Relaxed structures: Nb(110) on Y2O3(110) (bixbyite structure)

The metal film is strained to fit the substrate, and the learned potential PET-MAD placed it. DFT then relaxed the substrate's upper half and the film's two nearest planes, with the rest of the film rigid.

The substrate's slab alone (48 O and 32 Y atoms), relaxed in r2SCAN+rVV10:
80
Lattice="-3.0551 8.641 0 -9.1652 0 0 0 0 33.9125" pbc="T T F"
O -3.92 4.39 5.5
O -6.877 6.312 5.565
O -9.703 2.735 5.732
Y -7.374 8.434 5.7
O -5.504 1.663 5.784
Y -7.662 2.129 5.909
Y -4.6 6.423 5.876
Y -1.822 4.477 6.059
O -2.401 6.682 6.081
O -5.33 8.623 6.123
Y -4.784 3.307 7.224
O -8.303 0.817 7.447
Y -1.335 1.385 7.526
O -7.094 3.423 7.501
O -8.297 7.821 7.514
Y -7.466 5.655 7.609
O -2.595 3.245 7.749
O -9.658 5.267 7.75
O -5.146 5.54 7.792
Y -10.524 7.386 7.859
O -2.322 0.101 9.156
O -5.114 2.201 9.238
Y -7.428 2.013 9.287
O -2.597 6.333 9.424
Y -4.58 0.002 9.524
O -9.64 2.306 9.548
Y -1.542 4.313 9.504
O -7.107 6.431 9.734
Y -4.792 6.62 9.735
O -9.907 8.563 9.817
Y -1.72 1.218 11.097
O -7.105 3.055 11.22
O -9.642 5.394 11.198
O -2.582 3.374 11.289
Y -4.781 2.96 11.364
O -5.115 5.175 11.445
Y -10.891 7.281 11.364
O -3.914 0.801 11.519
O -3.914 7.835 11.528
Y -7.44 5.261 11.607
O -6.969 0.005 12.915
O -0.727 1.928 12.999
Y -10.495 4.181 12.992
Y -4.579 6.478 13.232
O -6.837 6.801 13.151
Y -7.639 2.16 13.259
O -2.325 6.163 13.315
Y -4.775 0.134 13.5
O -5.383 2.386 13.469
O -8.311 4.314 13.556
O -2.221 3.514 14.943
O -5.26 5.106 14.928
Y -10.882 7.713 14.859
O -4.059 7.788 15.019
Y -1.328 1.354 15.082
Y -7.455 5.687 15.098
O -3.526 0.939 15.195
O -8.153 1.282 15.294
Y -4.383 3.077 15.313
O -8.685 7.569 15.273
O -8.488 4.413 16.672
Y -4.425 6.326 16.72
O -11.26 6.484 16.679
O -5.619 2.007 16.926
Y -1.558 4.298 17.004
O -6.601 6.588 17.041
Y -7.604 8.6 17.081
O -1.011 2.081 17.196
Y -7.832 2.284 17.328
O -3.815 4.218 17.33
Y -7.971 5.505 18.52
O -4.061 7.398 18.615
O -8.79 7.585 18.555
O -3.488 1.202 18.741
Y -4.816 2.936 18.69
Y -10.899 7.243 18.701
O -8.295 0.809 18.864
Y -1.322 0.805 18.897
O -6.807 3.684 18.932
O -10.125 5.14 18.953

The strained film alone (40 Nb atoms), relaxed in r2SCAN+rVV10:
40
Lattice="-3.0551 8.641 0 -9.1652 0 0 0 0 33.9125" pbc="T T F"
Nb -2.398 0.304 21.345
Nb -8.203 1.168 21.345
Nb -4.843 2.032 21.345
Nb -1.482 2.896 21.345
Nb -7.287 3.76 21.345
Nb -3.926 4.624 21.345
Nb -9.731 5.488 21.345
Nb -6.37 6.352 21.345
Nb -3.009 7.216 21.345
Nb -8.814 8.081 21.345
Nb -0.722 0.738 23.527
Nb -6.527 1.602 23.527
Nb -3.166 2.466 23.527
Nb -8.971 3.33 23.527
Nb -5.61 4.194 23.527
Nb -2.249 5.058 23.527
Nb -8.054 5.923 23.527
Nb -4.693 6.787 23.527
Nb -10.498 7.651 23.527
Nb -7.138 8.515 23.527
Nb -2.404 0.307 25.854
Nb -8.209 1.171 25.854
Nb -4.848 2.035 25.854
Nb -1.488 2.899 25.854
Nb -7.292 3.764 25.854
Nb -3.932 4.628 25.854
Nb -9.736 5.492 25.854
Nb -6.376 6.356 25.854
Nb -3.015 7.22 25.854
Nb -8.82 8.084 25.854
Nb -0.724 0.739 28.184
Nb -6.528 1.603 28.184
Nb -3.168 2.467 28.184
Nb -8.973 3.331 28.184
Nb -5.612 4.196 28.184
Nb -2.251 5.06 28.184
Nb -8.056 5.924 28.184
Nb -4.695 6.788 28.184
Nb -10.5 7.652 28.184
Nb -7.139 8.516 28.184
